Relaxed surfaces of Mg3Cu2 (P4132)

Miller indices refer to the conventional cell with roughly a = 6.9 Å. A slab's termination, or an adsorbate's site, needn't be the most stable one. Unless it was free, the lattice is the bulk crystal's, which may come from another functional.

A (310) slab with O added as an adsorbate (32 Cu, 48 Mg and 1 O atoms), relaxed in RPBE with the first 48 atoms held:
81
Lattice="7.0583 0 0 0 22.3204 0 0 0 23.1553" pbc="T T F"
Mg 6.313 11.34 6.288
Cu 1.266 22.145 6.294
Mg 5.099 3.222 6.391
Mg 0.419 6.236 6.366
Mg 5.614 22.245 6.63
Mg 6.676 16.672 6.668
Cu 5.865 8.566 6.923
Mg 4.279 6.154 7.033
Mg 2.075 12.572 6.983
Mg 3.962 14.964 6.999
Cu 6.621 13.938 7.095
Mg 2.546 17.719 7.128
Mg 0.418 19.704 7.096
Cu 0.46 2.083 7.156
Mg 1.573 8.953 7.243
Cu 2.14 4.024 7.291
Cu 4.027 10.307 7.326
Cu 3.058 20.729 7.379
Mg 3.13 1.35 7.603
Cu 4.768 12.564 8.219
Cu 1.423 15.278 8.231
Mg 6.554 4.558 8.533
Mg 5.015 18.708 8.535
Mg 0.802 22.09 8.841
Cu 5.698 1.821 8.928
Cu 6.594 7.31 8.995
Cu 3.938 3.748 9.091
Mg 2.107 6.031 9.096
Mg 6.392 10.124 9.052
Mg 3.93 8.349 9.168
Mg 5.765 15.397 9.248
Cu 0.544 17.572 9.294
Mg 2.48 10.983 9.445
Cu 2.301 19.487 9.46
Mg 4.567 21.549 9.47
Mg 0.308 12.924 9.566
Cu 3.045 13.855 9.573
Mg 1.359 2.594 9.704
Mg 3.215 16.851 9.964
Cu 4.813 5.93 10.272
Cu 1.284 8.578 10.384
Mg 6.745 19.978 10.691
Mg 4.888 11.914 10.952
Cu 6.574 0.653 11.082
Mg 3.837 1.584 11.089
Mg 6.009 3.526 11.21
Mg 1.038 15.28 11.185
Cu 5.83 17.342 11.195
Cu 4.113 19.288 11.24
Mg 2.278 21.372 11.446
Mg 0.402 6.151 11.481
Mg 2.865 4.377 11.605
Mg 5.642 8.468 11.551
Cu 0.41 10.761 11.552
Cu 3.064 7.196 11.669
Cu 2.182 12.699 11.737
Mg 4.321 14.84 11.888
Mg 3.02 9.937 12.111
Mg 1.491 18.091 12.174
Cu 1.252 1.937 12.428
Cu 4.944 21.556 12.367
Mg 6.664 13.13 13.015
Cu 0.497 4.194 13.326
Cu 6.565 16.014 13.257
Mg 5.104 5.549 13.408
Cu 5.688 10.454 13.364
Cu 3.981 12.349 13.498
Cu 3.11 0.585 13.555
Mg 0.749 8.323 13.62
Mg 5.933 19.036 13.555
Mg 0.419 21.834 13.619
Mg 5.615 1.934 13.674
Cu 2.333 5.932 13.732
Mg 2.074 14.52 14.064
Mg 3.936 17.013 14.19
Mg 3.256 20.256 14.169
Mg 3.949 8.274 14.284
Mg 1.547 11.243 14.261
Mg 2.785 3.172 14.374
Cu 4.815 14.534 14.412
O 4.38 18.801 14.717

A (111) slab (32 Cu and 48 Mg atoms), relaxed in RPBE with the first 30 atoms held:
80
Lattice="9.982 0 0 0 17.2893 0 0 0 22.4702" pbc="T T F"
Cu 1.82 3.932 9.983
Cu 7.486 5.103 9.983
Cu 0.676 8.254 9.983
Cu 6.811 12.577 9.983
Cu 2.495 13.747 9.983
Cu 5.667 16.899 9.983
Mg 3.743 1.719 10.61
Mg 6.621 2.382 10.61
Mg 4.608 4.543 10.61
Mg 8.734 10.364 10.61
Mg 1.63 11.027 10.61
Mg 9.599 13.188 10.61
Mg 8.252 0 11.235
Mg 0.865 1.498 11.235
Mg 5.856 7.146 11.235
Mg 3.261 8.645 11.235
Mg 5.856 10.143 11.235
Mg 0.865 15.791 11.235
Mg 9.599 4.101 11.86
Mg 1.63 6.263 11.86
Mg 8.734 6.925 11.86
Mg 4.608 12.746 11.86
Mg 6.621 14.907 11.86
Mg 3.743 15.57 11.86
Cu 5.667 0.39 12.487
Cu 2.495 3.542 12.487
Cu 6.811 4.712 12.487
Cu 0.676 9.035 12.487
Cu 7.486 12.187 12.487
Cu 1.82 13.357 12.487
Mg 6.044 13.006 7.26
Mg 3.281 14.237 7.257
Mg 5.73 16.027 7.289
Mg 1.669 11.916 7.674
Mg 4.779 1.399 7.818
Mg 6.548 3.836 7.843
Mg 3.431 4.01 7.816
Mg 9.847 9.559 7.806
Mg 8.805 12.445 7.808
Cu 6.92 10.413 8.548
Cu 0.696 14.659 8.504
Cu 7.491 0.754 8.564
Cu 1.929 1.783 8.643
Cu 5.367 6.169 8.665
Cu 2.534 9.431 8.656
Mg 9.364 2.937 8.891
Mg 2.647 6.7 8.886
Mg 7.747 7.654 8.884
Cu 0.014 0.033 9.009
Cu 4.988 8.663 9.023
Mg 4.303 11.452 9.015
Mg 8.016 15.246 8.958
Mg 2.804 16.536 8.974
Cu 9.961 5.764 9.642
Cu 5.007 14.409 9.57
Cu 4.97 2.88 12.829
Cu 0.016 11.525 12.9
Cu 9.979 17.271 13.447
Cu 5.005 8.612 13.462
Mg 7.795 9.398 13.496
Mg 3.025 10.688 13.512
Mg 9.294 14.482 13.456
Mg 2.756 0.99 13.586
Mg 7.638 1.945 13.584
Mg 4.373 5.708 13.579
Cu 0.376 2.476 13.805
Cu 6.92 6.861 13.827
Cu 7.525 16.503 13.814
Cu 2.5 7.891 13.906
Cu 1.929 15.521 13.923
Cu 5.687 11.275 13.967
Mg 1.557 4.809 14.627
Mg 8.422 4.634 14.655
Mg 9.77 7.246 14.652
Mg 3.814 13.489 14.663
Mg 4.856 16.375 14.665
Mg 6.66 14.018 14.796
Mg 0.739 9.907 15.181
Mg 8.272 11.697 15.213
Mg 1.053 12.928 15.211

A (111) slab with H added as an adsorbate (32 Cu, 1 H and 48 Mg atoms), relaxed in RPBE with the first 49 atoms held:
81
Lattice="9.982 0 0 0 17.2893 0 0 0 22.4702" pbc="T T F"
Mg 6.044 13.006 6.01
Mg 3.281 14.237 6.007
Mg 5.73 16.027 6.039
Mg 1.669 11.916 6.424
Mg 4.779 1.399 6.568
Mg 6.548 3.836 6.593
Mg 3.431 4.01 6.566
Mg 9.847 9.559 6.556
Mg 8.805 12.445 6.558
Cu 7.491 0.754 7.314
Cu 6.92 10.413 7.298
Cu 0.696 14.659 7.254
Cu 1.929 1.783 7.393
Cu 5.367 6.169 7.415
Cu 2.534 9.431 7.406
Mg 9.364 2.937 7.641
Mg 2.647 6.7 7.636
Mg 7.747 7.654 7.634
Mg 8.016 15.246 7.708
Mg 2.804 16.536 7.724
Cu 0.014 0.033 7.759
Cu 4.988 8.663 7.773
Mg 4.303 11.452 7.765
Cu 5.007 14.409 8.32
Cu 9.961 5.764 8.392
Cu 1.82 3.932 8.733
Cu 7.486 5.103 8.733
Cu 0.676 8.254 8.733
Cu 6.811 12.577 8.733
Cu 2.495 13.747 8.733
Cu 5.667 16.899 8.733
Mg 3.743 1.719 9.36
Mg 6.621 2.382 9.36
Mg 4.608 4.543 9.36
Mg 8.734 10.364 9.36
Mg 1.63 11.027 9.36
Mg 9.599 13.188 9.36
Mg 8.252 0 9.985
Mg 0.865 1.498 9.985
Mg 5.856 7.146 9.985
Mg 3.261 8.645 9.985
Mg 5.856 10.143 9.985
Mg 0.865 15.791 9.985
Mg 9.599 4.101 10.61
Mg 1.63 6.263 10.61
Mg 8.734 6.925 10.61
Mg 4.608 12.746 10.61
Mg 6.621 14.907 10.61
Mg 3.743 15.57 10.61
Cu 5.634 0.418 11.167
Cu 2.483 3.521 11.178
Cu 6.77 4.626 11.191
Cu 0.668 9.01 11.198
Cu 7.553 12.234 11.201
Cu 1.845 13.383 11.232
Cu 4.935 2.868 11.583
Cu 0.05 11.513 11.646
Cu 5.009 8.603 12.204
Mg 7.801 9.372 12.235
Mg 9.304 14.511 12.223
Cu 9.962 17.275 12.198
Mg 7.599 1.944 12.336
Mg 4.367 5.705 12.317
Mg 3.044 10.686 12.271
Mg 2.73 0.991 12.35
Cu 7.517 16.521 12.528
Cu 0.347 2.466 12.552
Cu 6.911 6.825 12.555
Cu 2.5 7.892 12.656
Cu 5.725 11.275 12.659
Cu 1.905 15.552 12.657
Mg 3.778 13.542 13.346
Mg 8.401 4.616 13.386
Mg 1.557 4.77 13.358
Mg 9.776 7.211 13.401
Mg 4.887 16.421 13.372
Mg 6.663 13.982 13.466
Mg 0.741 9.874 13.908
Mg 1.05 12.897 13.946
Mg 8.276 11.671 13.951
H 5.055 14.674 14.355

A (111) slab with H added as an adsorbate (32 Cu, 1 H and 48 Mg atoms), relaxed in RPBE with the first 49 atoms held:
81
Lattice="9.982 0 0 0 17.2893 0 0 0 22.4702" pbc="T T F"
Mg 6.044 13.006 6.01
Mg 3.281 14.237 6.007
Mg 5.73 16.027 6.039
Mg 1.669 11.916 6.424
Mg 4.779 1.399 6.568
Mg 6.548 3.836 6.593
Mg 3.431 4.01 6.566
Mg 9.847 9.559 6.556
Mg 8.805 12.445 6.558
Cu 7.491 0.754 7.314
Cu 6.92 10.413 7.298
Cu 0.696 14.659 7.254
Cu 1.929 1.783 7.393
Cu 5.367 6.169 7.415
Cu 2.534 9.431 7.406
Mg 9.364 2.937 7.641
Mg 2.647 6.7 7.636
Mg 7.747 7.654 7.634
Mg 8.016 15.246 7.708
Mg 2.804 16.536 7.724
Cu 0.014 0.033 7.759
Cu 4.988 8.663 7.773
Mg 4.303 11.452 7.765
Cu 5.007 14.409 8.32
Cu 9.961 5.764 8.392
Cu 1.82 3.932 8.733
Cu 7.486 5.103 8.733
Cu 0.676 8.254 8.733
Cu 6.811 12.577 8.733
Cu 2.495 13.747 8.733
Cu 5.667 16.899 8.733
Mg 3.743 1.719 9.36
Mg 6.621 2.382 9.36
Mg 4.608 4.543 9.36
Mg 8.734 10.364 9.36
Mg 1.63 11.027 9.36
Mg 9.599 13.188 9.36
Mg 8.252 0 9.985
Mg 0.865 1.498 9.985
Mg 5.856 7.146 9.985
Mg 3.261 8.645 9.985
Mg 5.856 10.143 9.985
Mg 0.865 15.791 9.985
Mg 9.599 4.101 10.61
Mg 1.63 6.263 10.61
Mg 8.734 6.925 10.61
Mg 4.608 12.746 10.61
Mg 6.621 14.907 10.61
Mg 3.743 15.57 10.61
Cu 5.59 0.408 11.171
Cu 2.478 3.534 11.181
Cu 6.761 4.627 11.193
Cu 0.663 9.019 11.203
Cu 7.552 12.247 11.2
Cu 1.871 13.467 11.275
Cu 4.922 2.863 11.592
Cu 0.067 11.551 11.641
Cu 5.01 8.603 12.206
Mg 7.8 9.383 12.243
Mg 9.312 14.535 12.234
Cu 9.906 17.287 12.177
Mg 2.721 1.029 12.341
Mg 7.565 1.951 12.336
Mg 4.361 5.704 12.315
Mg 3.044 10.689 12.253
Cu 0.32 2.468 12.542
Cu 6.909 6.829 12.55
Cu 2.502 7.905 12.645
Cu 7.472 16.533 12.554
Cu 5.729 11.284 12.665
Cu 1.972 15.579 12.79
Mg 8.396 4.625 13.384
Mg 1.542 4.759 13.365
Mg 9.785 7.223 13.401
Mg 3.864 13.463 13.407
Mg 4.86 16.417 13.415
Mg 6.682 14.083 13.598
H 2.832 16.749 13.667
Mg 0.739 9.903 13.902
Mg 8.28 11.723 13.918
Mg 1.081 12.935 13.96

A (111) slab with H added as an adsorbate (32 Cu, 1 H and 48 Mg atoms), relaxed in RPBE with the first 49 atoms held:
81
Lattice="9.982 0 0 0 17.2893 0 0 0 22.4702" pbc="T T F"
Mg 6.044 13.006 6.01
Mg 3.281 14.237 6.007
Mg 5.73 16.027 6.039
Mg 1.669 11.916 6.424
Mg 4.779 1.399 6.568
Mg 6.548 3.836 6.593
Mg 3.431 4.01 6.566
Mg 9.847 9.559 6.556
Mg 8.805 12.445 6.558
Cu 7.491 0.754 7.314
Cu 6.92 10.413 7.298
Cu 0.696 14.659 7.254
Cu 1.929 1.783 7.393
Cu 5.367 6.169 7.415
Cu 2.534 9.431 7.406
Mg 9.364 2.937 7.641
Mg 2.647 6.7 7.636
Mg 7.747 7.654 7.634
Mg 8.016 15.246 7.708
Mg 2.804 16.536 7.724
Cu 0.014 0.033 7.759
Cu 4.988 8.663 7.773
Mg 4.303 11.452 7.765
Cu 5.007 14.409 8.32
Cu 9.961 5.764 8.392
Cu 1.82 3.932 8.733
Cu 7.486 5.103 8.733
Cu 0.676 8.254 8.733
Cu 6.811 12.577 8.733
Cu 2.495 13.747 8.733
Cu 5.667 16.899 8.733
Mg 3.743 1.719 9.36
Mg 6.621 2.382 9.36
Mg 4.608 4.543 9.36
Mg 8.734 10.364 9.36
Mg 1.63 11.027 9.36
Mg 9.599 13.188 9.36
Mg 8.252 0 9.985
Mg 0.865 1.498 9.985
Mg 5.856 7.146 9.985
Mg 3.261 8.645 9.985
Mg 5.856 10.143 9.985
Mg 0.865 15.791 9.985
Mg 9.599 4.101 10.61
Mg 1.63 6.263 10.61
Mg 8.734 6.925 10.61
Mg 4.608 12.746 10.61
Mg 6.621 14.907 10.61
Mg 3.743 15.57 10.61
Cu 5.627 0.422 11.159
Cu 2.488 3.528 11.178
Cu 6.759 4.631 11.198
Cu 0.718 8.991 11.231
Cu 7.553 12.248 11.198
Cu 1.851 13.376 11.224
Cu 4.931 2.862 11.592
Cu 0.046 11.511 11.644
Cu 5.008 8.592 12.238
Mg 7.793 9.374 12.237
Mg 3.022 10.713 12.249
Mg 9.298 14.492 12.213
Cu 9.962 17.25 12.201
Mg 2.725 0.995 12.339
Mg 7.586 1.937 12.333
Mg 4.363 5.695 12.299
Cu 0.323 2.441 12.54
Cu 6.969 6.804 12.549
Cu 7.506 16.513 12.547
Cu 2.513 7.903 12.725
Cu 5.725 11.281 12.657
Cu 1.916 15.536 12.672
H 4.064 7.642 13.329
Mg 8.407 4.595 13.394
Mg 1.531 4.715 13.359
Mg 9.803 7.199 13.393
Mg 3.812 13.546 13.381
Mg 4.877 16.424 13.392
Mg 6.662 14.033 13.547
Mg 0.725 9.885 13.917
Mg 8.269 11.69 13.937
Mg 1.062 12.911 13.952

A (111) slab with O added as an adsorbate (32 Cu, 48 Mg and 1 O atoms), relaxed in RPBE with the first 49 atoms held:
81
Lattice="9.982 0 0 0 17.2893 0 0 0 22.4702" pbc="T T F"
Mg 6.044 13.006 6.01
Mg 3.281 14.237 6.007
Mg 5.73 16.027 6.039
Mg 1.669 11.916 6.424
Mg 4.779 1.399 6.568
Mg 6.548 3.836 6.593
Mg 3.431 4.01 6.566
Mg 9.847 9.559 6.556
Mg 8.805 12.445 6.558
Cu 7.491 0.754 7.314
Cu 6.92 10.413 7.298
Cu 0.696 14.659 7.254
Cu 1.929 1.783 7.393
Cu 5.367 6.169 7.415
Cu 2.534 9.431 7.406
Mg 9.364 2.937 7.641
Mg 2.647 6.7 7.636
Mg 7.747 7.654 7.634
Mg 8.016 15.246 7.708
Mg 2.804 16.536 7.724
Cu 0.014 0.033 7.759
Cu 4.988 8.663 7.773
Mg 4.303 11.452 7.765
Cu 5.007 14.409 8.32
Cu 9.961 5.764 8.392
Cu 1.82 3.932 8.733
Cu 7.486 5.103 8.733
Cu 0.676 8.254 8.733
Cu 6.811 12.577 8.733
Cu 2.495 13.747 8.733
Cu 5.667 16.899 8.733
Mg 3.743 1.719 9.36
Mg 6.621 2.382 9.36
Mg 4.608 4.543 9.36
Mg 8.734 10.364 9.36
Mg 1.63 11.027 9.36
Mg 9.599 13.188 9.36
Mg 8.252 0 9.985
Mg 0.865 1.498 9.985
Mg 5.856 7.146 9.985
Mg 3.261 8.645 9.985
Mg 5.856 10.143 9.985
Mg 0.865 15.791 9.985
Mg 9.599 4.101 10.61
Mg 1.63 6.263 10.61
Mg 8.734 6.925 10.61
Mg 4.608 12.746 10.61
Mg 6.621 14.907 10.61
Mg 3.743 15.57 10.61
Cu 5.625 0.426 11.159
Cu 2.447 3.535 11.222
Cu 6.777 4.644 11.231
Cu 0.652 9.001 11.224
Cu 7.56 12.238 11.198
Cu 1.862 13.374 11.219
Cu 4.924 2.875 11.577
Cu 0.056 11.529 11.643
Cu 5.008 8.65 12.201
Mg 3.048 10.736 12.244
Mg 9.297 14.477 12.2
Cu 9.971 17.206 12.196
Mg 2.757 0.973 12.32
Mg 7.584 1.955 12.329
Mg 4.31 5.707 12.316
Mg 7.81 9.382 12.255
Cu 0.357 2.364 12.455
Cu 6.832 6.864 12.496
Cu 7.513 16.517 12.546
Cu 2.534 7.979 12.611
Cu 5.737 11.307 12.678
Cu 1.927 15.519 12.677
Mg 1.497 4.696 13.438
Mg 3.832 13.55 13.382
Mg 4.896 16.428 13.397
Mg 8.366 4.653 13.451
Mg 9.819 7.247 13.482
Mg 6.678 14.043 13.559
Mg 0.774 9.942 13.906
Mg 8.292 11.705 13.944
Mg 1.077 12.953 13.956
O 9.915 5.482 14.244

A (111) slab with O added as an adsorbate (32 Cu, 48 Mg and 1 O atoms), relaxed in RPBE with the first 49 atoms held:
81
Lattice="9.982 0 0 0 17.2893 0 0 0 22.4702" pbc="T T F"
Mg 6.044 13.006 6.01
Mg 3.281 14.237 6.007
Mg 5.73 16.027 6.039
Mg 1.669 11.916 6.424
Mg 4.779 1.399 6.568
Mg 6.548 3.836 6.593
Mg 3.431 4.01 6.566
Mg 9.847 9.559 6.556
Mg 8.805 12.445 6.558
Cu 7.491 0.754 7.314
Cu 6.92 10.413 7.298
Cu 0.696 14.659 7.254
Cu 1.929 1.783 7.393
Cu 5.367 6.169 7.415
Cu 2.534 9.431 7.406
Mg 9.364 2.937 7.641
Mg 2.647 6.7 7.636
Mg 7.747 7.654 7.634
Mg 8.016 15.246 7.708
Mg 2.804 16.536 7.724
Cu 0.014 0.033 7.759
Cu 4.988 8.663 7.773
Mg 4.303 11.452 7.765
Cu 5.007 14.409 8.32
Cu 9.961 5.764 8.392
Cu 1.82 3.932 8.733
Cu 7.486 5.103 8.733
Cu 0.676 8.254 8.733
Cu 6.811 12.577 8.733
Cu 2.495 13.747 8.733
Cu 5.667 16.899 8.733
Mg 3.743 1.719 9.36
Mg 6.621 2.382 9.36
Mg 4.608 4.543 9.36
Mg 8.734 10.364 9.36
Mg 1.63 11.027 9.36
Mg 9.599 13.188 9.36
Mg 8.252 0 9.985
Mg 0.865 1.498 9.985
Mg 5.856 7.146 9.985
Mg 3.261 8.645 9.985
Mg 5.856 10.143 9.985
Mg 0.865 15.791 9.985
Mg 9.599 4.101 10.61
Mg 1.63 6.263 10.61
Mg 8.734 6.925 10.61
Mg 4.608 12.746 10.61
Mg 6.621 14.907 10.61
Mg 3.743 15.57 10.61
Cu 5.626 0.416 11.164
Cu 2.484 3.523 11.176
Cu 6.772 4.628 11.192
Cu 7.573 12.231 11.246
Cu 0.657 9.034 11.256
Cu 1.844 13.351 11.27
Cu 4.934 2.869 11.59
Cu 0.047 11.523 11.576
Cu 5.008 8.591 12.214
Mg 7.774 9.368 12.197
Mg 3.072 10.681 12.218
Mg 9.29 14.517 12.17
Cu 9.963 17.269 12.203
Mg 2.728 0.994 12.341
Mg 7.597 1.942 12.333
Mg 4.362 5.713 12.314
Cu 0.344 2.461 12.551
Cu 6.912 6.824 12.563
Cu 7.505 16.518 12.561
Cu 2.504 7.902 12.676
Cu 5.733 11.281 12.701
Cu 1.912 15.541 12.674
Mg 8.405 4.62 13.391
Mg 1.553 4.766 13.359
Mg 9.782 7.214 13.378
Mg 3.814 13.532 13.373
Mg 4.873 16.416 13.399
Mg 6.648 14.018 13.509
Mg 0.789 9.88 13.985
Mg 8.257 11.658 14.018
Mg 1.051 12.954 14.005
O 0.051 11.489 14.774

A (111) slab with O added as an adsorbate (32 Cu, 48 Mg and 1 O atoms), relaxed in RPBE with the first 49 atoms held:
81
Lattice="9.982 0 0 0 17.2893 0 0 0 22.4702" pbc="T T F"
Mg 6.044 13.006 6.01
Mg 3.281 14.237 6.007
Mg 5.73 16.027 6.039
Mg 1.669 11.916 6.424
Mg 4.779 1.399 6.568
Mg 6.548 3.836 6.593
Mg 3.431 4.01 6.566
Mg 9.847 9.559 6.556
Mg 8.805 12.445 6.558
Cu 7.491 0.754 7.314
Cu 6.92 10.413 7.298
Cu 0.696 14.659 7.254
Cu 1.929 1.783 7.393
Cu 5.367 6.169 7.415
Cu 2.534 9.431 7.406
Mg 9.364 2.937 7.641
Mg 2.647 6.7 7.636
Mg 7.747 7.654 7.634
Mg 8.016 15.246 7.708
Mg 2.804 16.536 7.724
Cu 0.014 0.033 7.759
Cu 4.988 8.663 7.773
Mg 4.303 11.452 7.765
Cu 5.007 14.409 8.32
Cu 9.961 5.764 8.392
Cu 1.82 3.932 8.733
Cu 7.486 5.103 8.733
Cu 0.676 8.254 8.733
Cu 6.811 12.577 8.733
Cu 2.495 13.747 8.733
Cu 5.667 16.899 8.733
Mg 3.743 1.719 9.36
Mg 6.621 2.382 9.36
Mg 4.608 4.543 9.36
Mg 8.734 10.364 9.36
Mg 1.63 11.027 9.36
Mg 9.599 13.188 9.36
Mg 8.252 0 9.985
Mg 0.865 1.498 9.985
Mg 5.856 7.146 9.985
Mg 3.261 8.645 9.985
Mg 5.856 10.143 9.985
Mg 0.865 15.791 9.985
Mg 9.599 4.101 10.61
Mg 1.63 6.263 10.61
Mg 8.734 6.925 10.61
Mg 4.608 12.746 10.61
Mg 6.621 14.907 10.61
Mg 3.743 15.57 10.61
Cu 6.746 4.595 11.148
Cu 0.716 9.018 11.089
Cu 5.654 0.413 11.168
Cu 1.849 13.369 11.23
Cu 2.438 3.585 11.264
Cu 7.552 12.172 11.251
Cu 4.917 2.849 11.577
Cu 0.048 11.476 11.645
Cu 0.008 0.053 12.215
Cu 4.983 8.639 12.205
Mg 7.769 9.336 12.23
Mg 9.344 14.49 12.229
Mg 2.758 1.003 12.339
Mg 7.65 1.946 12.332
Mg 4.264 5.619 12.322
Mg 2.94 10.666 12.313
Cu 6.702 6.773 12.47
Cu 0.404 2.618 12.614
Cu 2.544 7.856 12.578
Cu 1.929 15.567 12.649
Cu 7.551 16.486 12.555
Cu 5.647 11.277 12.654
Mg 8.26 4.735 13.382
Mg 1.24 5.401 13.382
Mg 3.775 13.546 13.39
Mg 4.939 16.367 13.384
Mg 6.7 13.855 13.508
Mg 0.572 9.411 13.709
Mg 1.034 12.7 13.923
Mg 8.239 11.385 14.115
O 8.612 9.406 14.186
Mg 8.203 7.507 14.512

A (111) slab (32 Cu and 48 Mg atoms), relaxed in RPBE with the first 49 atoms held:
80
Lattice="9.982 0 0 0 17.2893 0 0 0 22.4702" pbc="T T F"
Mg 6.044 13.006 6.01
Mg 3.281 14.237 6.007
Mg 5.73 16.027 6.039
Mg 1.669 11.916 6.424
Mg 4.779 1.399 6.568
Mg 6.548 3.836 6.593
Mg 3.431 4.01 6.566
Mg 9.847 9.559 6.556
Mg 8.805 12.445 6.558
Cu 7.491 0.754 7.314
Cu 6.92 10.413 7.298
Cu 0.696 14.659 7.254
Cu 1.929 1.783 7.393
Cu 5.367 6.169 7.415
Cu 2.534 9.431 7.406
Mg 9.364 2.937 7.641
Mg 2.647 6.7 7.636
Mg 7.747 7.654 7.634
Mg 8.016 15.246 7.708
Mg 2.804 16.536 7.724
Cu 0.014 0.033 7.759
Cu 4.988 8.663 7.773
Mg 4.303 11.452 7.765
Cu 5.007 14.409 8.32
Cu 9.961 5.764 8.392
Cu 1.82 3.932 8.733
Cu 7.486 5.103 8.733
Cu 0.676 8.254 8.733
Cu 6.811 12.577 8.733
Cu 2.495 13.747 8.733
Cu 5.667 16.899 8.733
Mg 3.743 1.719 9.36
Mg 6.621 2.382 9.36
Mg 4.608 4.543 9.36
Mg 8.734 10.364 9.36
Mg 1.63 11.027 9.36
Mg 9.599 13.188 9.36
Mg 8.252 0 9.985
Mg 0.865 1.498 9.985
Mg 5.856 7.146 9.985
Mg 3.261 8.645 9.985
Mg 5.856 10.143 9.985
Mg 0.865 15.791 9.985
Mg 9.599 4.101 10.61
Mg 1.63 6.263 10.61
Mg 8.734 6.925 10.61
Mg 4.608 12.746 10.61
Mg 6.621 14.907 10.61
Mg 3.743 15.57 10.61
Cu 5.626 0.422 11.161
Cu 2.483 3.525 11.174
Cu 6.769 4.629 11.191
Cu 0.662 9.014 11.203
Cu 7.555 12.239 11.198
Cu 1.857 13.379 11.225
Cu 4.932 2.87 11.585
Cu 0.052 11.524 11.646
Cu 5.007 8.602 12.205
Mg 7.797 9.38 12.242
Mg 9.302 14.495 12.212
Cu 9.967 17.259 12.203
Mg 2.733 0.996 12.338
Mg 7.591 1.943 12.335
Mg 4.36 5.709 12.315
Mg 3.045 10.696 12.263
Cu 0.341 2.454 12.543
Cu 7.509 16.518 12.546
Cu 6.907 6.828 12.552
Cu 2.498 7.903 12.652
Cu 5.73 11.294 12.671
Cu 1.923 15.535 12.676
Mg 8.398 4.618 13.385
Mg 1.544 4.758 13.356
Mg 9.779 7.216 13.406
Mg 3.826 13.542 13.385
Mg 4.88 16.424 13.395
Mg 6.671 14.041 13.559
Mg 0.745 9.886 13.912
Mg 8.284 11.697 13.938
Mg 1.074 12.915 13.948
